Relaxed surfaces of Y2Cu3Si (Pmm2)

Miller indices refer to the conventional cell with roughly a = 3.7 Å, b = 4.2 Å, c = 7.4 Å. A slab's termination, or an adsorbate's site, needn't be the most stable one. Unless it was free, the lattice is the bulk crystal's, which may come from another functional.

A (102) slab with O added as an adsorbate (Cu18OSi6Y12), relaxed in RPBE with the first 20 atoms held:
37
Lattice="8.3537 0 0 0 10.4996 0 0 0 21.4993" pbc="T T F"
Si 2.088 0.516 6.509
Si 6.265 0.516 6.509
Cu 0 5.761 6.561
Cu 4.177 5.761 6.561
Y 0 2.542 6.861
Y 4.177 2.542 6.861
Y 2.088 7.957 7.05
Y 6.265 7.957 7.05
Cu 0 10.111 7.158
Cu 4.177 10.111 7.158
Cu 2.088 4.821 7.362
Cu 6.265 4.821 7.362
Cu 0 8.393 9.025
Cu 4.177 8.393 9.025
Si 2.088 3.107 9.061
Si 6.265 3.107 9.061
Y 2.088 0.057 9.48
Y 6.265 0.057 9.48
Y 0 5.299 9.488
Y 4.177 5.299 9.488
Cu 4.177 2.264 9.798
Cu 0 2.384 9.976
Cu 2.084 7.451 9.991
Cu 6.269 7.451 9.991
Cu 4.177 0.439 11.503
Cu 0 0.626 11.685
Si 2.077 5.921 11.884
Si 6.276 5.921 11.884
Y 0 8.028 11.955
Y 4.177 7.981 11.991
Y 2.301 2.876 12.103
Y 6.052 2.876 12.103
Cu 0 4.919 12.307
Cu 2.085 10.169 12.441
Cu 6.269 10.169 12.441
Cu 4.177 5.12 12.541
O 4.177 3.171 13.042

A (102) slab with O added as an adsorbate (Cu18OSi6Y12), relaxed in RPBE with the first 20 atoms held:
37
Lattice="8.3537 0 0 0 10.4996 0 0 0 21.4993" pbc="T T F"
Cu 2.088 10.212 6.491
Cu 6.265 10.212 6.491
Cu 0 4.975 6.65
Cu 4.177 4.975 6.65
Y 0 8.028 7.017
Y 4.177 8.028 7.017
Y 2.088 2.858 7.053
Y 6.265 2.858 7.053
Si 2.088 5.919 7.074
Si 6.265 5.919 7.074
Cu 0 0.588 7.326
Cu 4.177 0.588 7.326
Cu 2.088 7.433 9.025
Cu 6.265 7.433 9.025
Cu 0 2.274 9.115
Cu 4.177 2.274 9.115
Y 2.088 0.057 9.519
Y 6.265 0.057 9.519
Y 0 5.299 9.511
Y 4.177 5.299 9.511
Si 6.265 3.119 9.988
Cu 0.001 8.399 10.003
Cu 4.176 8.399 10.003
Si 2.088 2.902 10.252
Cu 6.265 5 11.553
Cu 2.088 4.831 11.655
Cu 0.019 10.252 11.776
Cu 4.158 10.252 11.776
Y 2.088 8.034 11.917
Y 6.265 8.034 11.982
Si 2.088 0.98 12.251
Y 4.445 2.661 12.307
Y 8.085 2.661 12.307
Cu 0.02 5.866 12.383
Cu 4.157 5.866 12.383
Si 6.265 0.3 12.724
O 6.265 1.942 13.379

A (111) slab with O added as an adsorbate (Cu9OSi3Y6), relaxed in RPBE with the first 10 atoms held:
19
Lattice="5.5747 0 0 2.4452 7.9605 0 0 0 21.3776" pbc="T T F"
Si 6.033 4.899 6.338
Cu 1.938 0.935 6.628
Y 4.762 2.249 6.932
Y 3.308 5.973 6.866
Cu 6.083 7.155 7.098
Cu 1.929 3.334 7.262
Si 3.472 3.887 8.994
Cu 7.482 7.915 9.012
Y 2.249 1.097 9.435
Y 6.259 5.067 9.431
Cu 3.517 6.203 9.747
Cu 4.948 2.279 10.059
Cu 5.204 7.008 11.417
Si 6.412 2.861 11.848
Y 3.697 4.334 12.055
Y 7.961 7.842 12.093
Cu 2.698 1.403 12.2
Cu 6.509 5.129 12.425
O 2.659 5.948 13.006

A (111) slab with O added as an adsorbate (Cu9OSi3Y6), relaxed in RPBE with the first 10 atoms held:
19
Lattice="5.5747 0 0 2.4452 7.9605 0 0 0 21.3776" pbc="T T F"
Cu 6.48 5.164 6.546
Cu 2.448 1.291 6.551
Y 5.281 0.057 6.999
Si 6.321 2.865 7.022
Y 3.601 4.061 6.993
Cu 4.977 6.924 7.251
Cu 5.036 2.308 8.994
Cu 3.472 6.168 9.038
Y 2.249 1.097 9.443
Y 6.259 5.067 9.446
Si 3.462 3.897 9.891
Cu 5.159 0.013 10.092
Cu 1.782 3.237 11.495
Cu 6.026 7.138 11.812
Y 4.619 2.365 12.09
Cu 1.735 0.829 12.153
Y 3.345 5.808 12.176
Si 6.189 4.911 12.625
O 4.662 4.316 13.226
